Relaxed surfaces of CoSi (P21/c)

Miller indices refer to the conventional cell with roughly a = 4.4 Å, b = 4.4 Å, c = 5.1 Å, beta = 120.0°. A slab's termination, or an adsorbate's site, needn't be the most stable one. Unless it was free, the lattice is the bulk crystal's, which may come from another functional.

A (10-1) slab (12 Co and 12 Si atoms), relaxed in r2SCAN:
24
Lattice="4.3358 0 0 0 4.8725 0 0 0 24.3885" pbc="T T F"
Si 0.596 0.014 7.037
Co 0.643 2.449 7.141
Si 2.82 3.202 7.227
Co 2.766 0.81 7.392
Co 1.517 4.028 9.011
Si 1.523 1.663 9.081
Si 3.689 4.827 9.277
Co 3.693 2.456 9.414
Co 0.643 0.786 11
Si 0.654 3.283 11.079
Si 2.815 1.565 11.314
Co 2.815 4.064 11.387
Co 1.521 2.404 13.001
Si 1.521 0.031 13.075
Si 3.681 3.185 13.31
Co 3.693 0.809 13.388
Co 0.643 4.012 14.974
Si 0.647 1.641 15.112
Si 2.813 4.805 15.308
Co 2.819 2.441 15.378
Co 1.57 0.785 16.996
Si 1.515 3.267 17.162
Co 3.693 4.019 17.248
Si 3.739 1.581 17.352

A (001) slab (12 Co and 12 Si atoms), relaxed in r2SCAN:
24
Lattice="4.3167 0 0 0 4.3358 0 0 0 26.2027" pbc="T T F"
Si 1.071 0.695 7.144
Co 3.238 1.504 7.209
Si 3.293 3.675 7.779
Co 1.107 2.832 7.964
Co 2.027 0.632 9.291
Si 4.147 1.507 9.343
Si 2.041 2.809 10.099
Co 4.152 3.684 10.189
Co 0.792 1.526 11.528
Si 2.909 0.651 11.593
Co 2.914 2.814 12.435
Si 0.797 3.687 12.358
Co 3.868 0.646 13.768
Si 1.668 1.52 13.845
Si 3.872 2.819 14.61
Co 1.672 3.693 14.675
Co 2.63 1.516 16.014
Si 0.424 0.641 16.103
Co 0.438 2.8 16.912
Si 2.635 3.675 16.86
Co 1.358 0.664 18.239
Si 3.489 1.507 18.424
Co 3.544 3.672 18.994
Si 1.394 2.863 19.058

A (100) slab (12 Co and 12 Si atoms), relaxed in r2SCAN:
24
Lattice="4.3358 0 0 0 5.139 0 0 0 23.896" pbc="T T F"
Si 2.787 1.277 7.03
Si 3.716 3.847 7.03
Co 0.599 0.6 7.453
Co 1.568 3.17 7.453
Co 3.694 2.443 8.931
Co 2.809 5.012 8.931
Si 1.517 1.731 9.281
Si 0.651 4.3 9.281
Si 3.686 0.832 10.804
Si 2.818 3.402 10.804
Co 1.516 0.104 11.204
Co 0.652 2.673 11.204
Co 2.819 1.969 12.692
Co 3.684 4.538 12.692
Si 0.65 1.24 13.092
Si 1.518 3.81 13.092
Si 2.819 0.342 14.615
Si 3.685 2.911 14.615
Co 1.526 2.199 14.966
Co 0.641 4.769 14.966
Co 3.736 1.472 16.443
Co 2.767 4.042 16.443
Si 1.548 0.795 16.866
Si 0.619 3.365 16.866

A (011) slab (16 Co and 16 Si atoms), relaxed in r2SCAN:
32
Lattice="4.3167 0 0 1.8493 6.2546 0 0 0 26.1149" pbc="T T F"
Si 4.215 5.302 7.099
Si 3.229 2.885 7.625
Co 2.038 4.797 7.677
Co 1.034 2.404 8.297
Co 3.197 0.75 8.508
Si 1.026 0.233 9.037
Co 4.169 4.551 9.25
Si 2.036 3.893 9.763
Si 4.139 2.417 10.157
Co 2.025 1.756 10.715
Si 5.118 6.113 10.655
Co 2.905 5.562 11.329
Co 5.106 3.996 11.674
Co 4.145 1.507 12.275
Si 2.907 3.44 12.315
Si 2.022 0.849 12.853
Si 1.676 5.648 13.261
Si 5.108 3.058 13.8
Co 3.87 4.991 13.84
Co 2.909 2.502 14.441
Co 0.794 0.936 14.786
Co 1.673 4.742 15.4
Si 2.897 0.385 15.46
Si 3.876 4.081 15.957
Si 1.662 2.605 16.352
Co 3.847 1.947 16.865
Si 0.823 0.011 17.078
Co 4.818 5.748 17.606
Co 2.665 4.094 17.818
Co 1.661 1.701 18.438
Si 4.786 3.613 18.49
Si 3.8 1.196 19.016

A (012) slab (24 Co and 24 Si atoms), relaxed in r2SCAN:
48
Lattice="4.3167 0 0 1.8493 9.7733 0 0 0 24.7426" pbc="T T F"
Si 1.395 1.416 7.087
Co 2.359 6.296 7.202
Si 2.33 3.983 7.37
Si 4.553 5.536 7.394
Co 3.254 8.927 7.407
Co 3.513 0.719 7.558
Si 5.398 8.186 7.563
Co 4.486 3.213 7.729
Si 3.304 7.331 8.992
Co 2.307 2.474 9.139
Si 2.288 0.139 9.337
Co 3.273 5.017 9.288
Si 4.499 1.646 9.427
Co 5.403 6.575 9.491
Si 1.063 4.276 9.714
Co 2.011 9.11 9.693
Si 3.271 3.46 11.024
Co 4.151 8.378 11.08
Co 3.253 1.147 11.283
Si 4.141 6.065 11.323
Si 2.034 7.568 11.403
Co 1.063 2.717 11.487
Si 1.053 0.405 11.723
Co 2.024 5.255 11.675
Si 5.113 9.368 13.019
Co 4.142 4.518 13.068
Si 4.132 2.205 13.34
Co 5.103 7.056 13.256
Si 2.024 3.709 13.42
Co 2.913 8.626 13.46
Co 2.015 1.395 13.662
Si 2.895 6.314 13.718
Co 4.155 0.664 15.05
Si 5.102 5.497 15.029
Co 0.762 3.198 15.251
Si 1.667 8.128 15.315
Si 3.878 9.634 15.405
Co 2.893 4.756 15.455
Co 3.859 7.3 15.603
Si 2.862 2.442 15.75
Co 1.68 6.56 17.014
Si 0.768 1.587 17.18
Co 2.653 9.055 17.184
Co 2.912 0.846 17.336
Si 1.613 4.237 17.349
Si 3.836 5.79 17.373
Co 3.806 3.478 17.541
Si 4.771 8.357 17.656
